Relaxed structures: Fm-3m Al(111) on Fm-3m DyH2(111)

12 cells of Al(111) on 7 of DyH2(111), with [1-21] along [2-31]; the film is strained by −0.8% and −0.8% in the plane and +0.8% along its normal. The learned potential PET-MAD placed the film on the substrate, for up to three pairs of terminations. DFT then relaxed up to 6 Å on each side of the interface, with the rest of the substrate held and the rest of the film rigid, and the same atoms of each slab alone.

The strained slab of Fm-3m Al(111) alone (Al72), relaxed in r2SCAN+rVV10:
72
Lattice="-1.8273 9.4947 0 -7.309 -6.3298 0 0 0 25.6" pbc="T T F"
Al -7.6 -4.731 6.955
Al -4.859 -4.204 6.955
Al -6.686 -2.094 6.955
Al -3.945 -1.566 6.955
Al -1.204 -1.039 6.955
Al -8.513 0.016 6.955
Al -5.773 0.544 6.955
Al -3.032 1.071 6.955
Al -7.6 2.654 6.955
Al -4.859 3.181 6.955
Al -2.118 3.709 6.955
Al -3.945 5.819 6.955
Al -7.3 -6.311 9.302
Al -6.386 -3.674 9.302
Al -3.645 -3.146 9.302
Al -8.213 -1.564 9.302
Al -5.473 -1.036 9.302
Al -2.732 -0.509 9.302
Al -7.3 1.074 9.302
Al -4.559 1.601 9.302
Al -1.818 2.129 9.302
Al -6.386 3.711 9.302
Al -3.645 4.239 9.302
Al -2.732 6.876 9.302
Al -6.074 -5.256 11.642
Al -7.901 -3.146 11.642
Al -5.16 -2.619 11.642
Al -2.42 -2.091 11.642
Al -6.988 -0.509 11.642
Al -4.247 0.019 11.642
Al -1.506 0.546 11.642
Al -8.815 1.601 11.642
Al -6.074 2.129 11.642
Al -3.333 2.656 11.642
Al -5.16 4.766 11.642
Al -2.42 5.293 11.642
Al -7.597 -4.729 13.957
Al -4.856 -4.201 13.957
Al -6.683 -2.091 13.957
Al -3.942 -1.564 13.957
Al -1.201 -1.036 13.957
Al -8.51 0.019 13.957
Al -5.769 0.546 13.957
Al -3.029 1.074 13.957
Al -7.597 2.656 13.957
Al -4.856 3.183 13.957
Al -2.115 3.711 13.957
Al -3.942 5.821 13.957
Al -6.375 -3.677 16.266
Al -8.202 -1.567 16.266
Al -5.461 -1.04 16.266
Al -2.72 -0.512 16.266
Al -7.288 1.07 16.266
Al -4.548 1.597 16.266
Al -1.807 2.125 16.266
Al -9.116 3.18 16.266
Al -6.375 3.707 16.266
Al -3.634 4.235 16.266
Al -5.461 6.345 16.266
Al -2.72 6.872 16.266
Al -7.891 -3.148 18.596
Al -5.15 -2.621 18.596
Al -6.977 -0.511 18.596
Al -4.236 0.017 18.596
Al -1.495 0.544 18.596
Al -8.804 1.599 18.596
Al -6.063 2.127 18.596
Al -3.322 2.654 18.596
Al -7.891 4.237 18.596
Al -5.15 4.764 18.596
Al -2.409 5.292 18.596
Al -4.236 7.401 18.596
